Relaxed surfaces of PBrO (P212121)

Miller indices refer to the conventional cell with roughly a = 5.7 Å, b = 4.4 Å, c = 11.2 Å. A slab's termination, or an adsorbate's site, needn't be the most stable one. Unless it was free, the lattice is the bulk crystal's, which may come from another functional.

A (001) slab (4 Br, 4 O and 4 P atoms), relaxed in r2SCAN+rVV10:
12
Lattice="4.4316 0 0 0 5.4978 0 0 0 22.6628" pbc="T T F"
Br 2.158 4.961 6.995
P 1.998 2.755 7.534
O 0.462 2.678 8.041
O 2.679 2.795 9.044
P 4.215 2.76 9.555
Br 4.396 0.545 10.14
Br 2.251 3.294 12.523
P 2.433 0.011 13.108
O 3.969 0.046 13.619
O 1.754 5.427 14.622
P 0.218 0.006 15.129
Br 0.057 2.212 15.668

A (101) slab (12 Br, 12 O and 12 P atoms), relaxed in r2SCAN+rVV10:
36
Lattice="4.4316 0 0 0 12.4226 0 0 0 29.0911" pbc="T T F"
Br 2.447 3.131 6.965
Br 4.268 6.755 8.026
P 2.481 3.819 9.128
P 1.979 9.723 9.174
O 0.439 9.322 9.486
O 4.004 3.451 9.55
O 1.795 2.479 9.829
P 0.257 1.978 9.895
P 4.188 7.901 9.999
O 2.662 8.447 9.985
Br 2.241 11.337 10.743
Br 2.176 5.509 11.911
Br 4.424 2 12.16
Br 4.403 8.774 13.229
P 2.019 12.052 14.105
P 2.381 5.866 14.162
O 0.482 11.569 14.274
O 3.918 5.41 14.388
O 1.703 4.451 14.703
O 2.698 10.714 14.817
P 0.165 3.995 14.929
P 4.235 10.232 14.987
Br 2.187 1.087 15.862
Br 2.208 7.861 16.931
Br 4.392 4.352 17.18
Br 0.025 10.946 18.348
O 0.446 1.414 19.106
P 1.972 1.96 19.092
P 2.473 7.883 19.196
O 4.011 7.382 19.263
O 1.789 6.41 19.541
O 2.654 0.539 19.605
P 4.194 0.138 19.918
P 0.266 6.042 19.964
Br 2.052 3.106 21.065
Br 0.232 6.73 22.126

A (103) slab (16 Br, 16 O and 16 P atoms), relaxed in r2SCAN+rVV10:
48
Lattice="4.4316 0 0 0 19.9029 0 0 0 28.2228" pbc="T T F"
Br 2.314 19.675 7.983
P 2.12 11.815 8.768
P 2.368 1.876 8.88
Br 2.341 14.06 8.956
O 0.579 11.659 9.246
O 3.872 1.954 9.459
Br 4.373 8.762 9.802
Br 2.158 5.214 10.005
O 2.802 11.34 10.202
O 1.658 1.53 10.323
P 0.161 0.959 10.59
P 4.325 10.914 10.561
P 1.948 16.865 11.127
O 0.43 16.367 11.364
P 2.435 6.401 11.909
O 3.972 5.992 12.237
O 2.642 15.78 12.157
Br 4.214 2.133 12.487
Br 0.113 13.557 12.479
Br 2.07 18.686 12.514
P 4.153 15.765 12.751
O 1.749 5.344 13
Br 2.409 9.714 13.243
P 0.231 5.276 13.556
P 2.447 11.51 14.666
Br 0.193 7.071 14.98
O 3.964 11.441 15.222
P 1.938 1.021 15.472
Br 2.328 3.228 15.744
Br 1.998 14.652 15.736
Br 4.286 18.003 15.708
O 1.756 10.793 15.986
O 0.426 1.006 16.066
P 0.219 10.384 16.314
O 2.646 0.418 16.859
P 4.164 19.824 17.096
P 2.376 15.827 17.633
P 2.109 5.871 17.662
O 3.874 15.256 17.9
O 0.586 5.445 18.021
Br 4.374 11.571 18.218
Br 2.158 8.024 18.421
O 1.656 14.832 18.764
O 2.795 5.127 18.977
Br 0.125 2.725 19.267
P 0.152 14.91 19.343
P 4.336 4.971 19.455
Br 0.098 17.014 20.239

A (102) slab (12 Br, 12 O and 12 P atoms), relaxed in r2SCAN+rVV10 with the first 16 atoms held:
36
Lattice="4.4316 0 0 0 15.6524 0 0 0 27.0854" pbc="T T F"
Br 4.396 9.069 11.149
O 2.687 11.43 11.982
Br 2.181 14.41 12.016
Br 0.035 2.38 12.302
P 4.224 11.036 12.31
P 2.424 6.581 12.846
O 3.96 6.248 13.235
O 1.745 5.441 13.843
P 0.208 5.108 14.232
P 2.008 0.652 14.768
Br 2.251 9.308 14.776
O 0.471 0.258 15.096
Br 4.396 12.931 15.062
Br 2.181 2.62 15.929
O 2.687 15.292 15.895
Br 0.035 6.243 16.215
Br 2.55 0.952 7.289
P 2.575 2.691 8.755
O 4.09 2.615 9.317
O 1.88 1.929 10.043
P 0.35 1.435 10.268
Br 2.252 5.507 10.843
P 2.008 12.446 10.865
O 0.47 12.057 11.18
P 4.224 14.891 16.212
P 2.472 10.25 16.844
O 4.014 9.855 17.139
O 1.793 9.029 17.736
P 0.264 8.809 18.236
P 2.005 4.563 18.697
O 0.476 4.069 18.91
Br 0.026 1.098 19.136
O 2.685 3.428 19.694
P 4.228 3.13 20.097
Br 2.088 6.348 20.12
Br 0.217 10.151 20.063
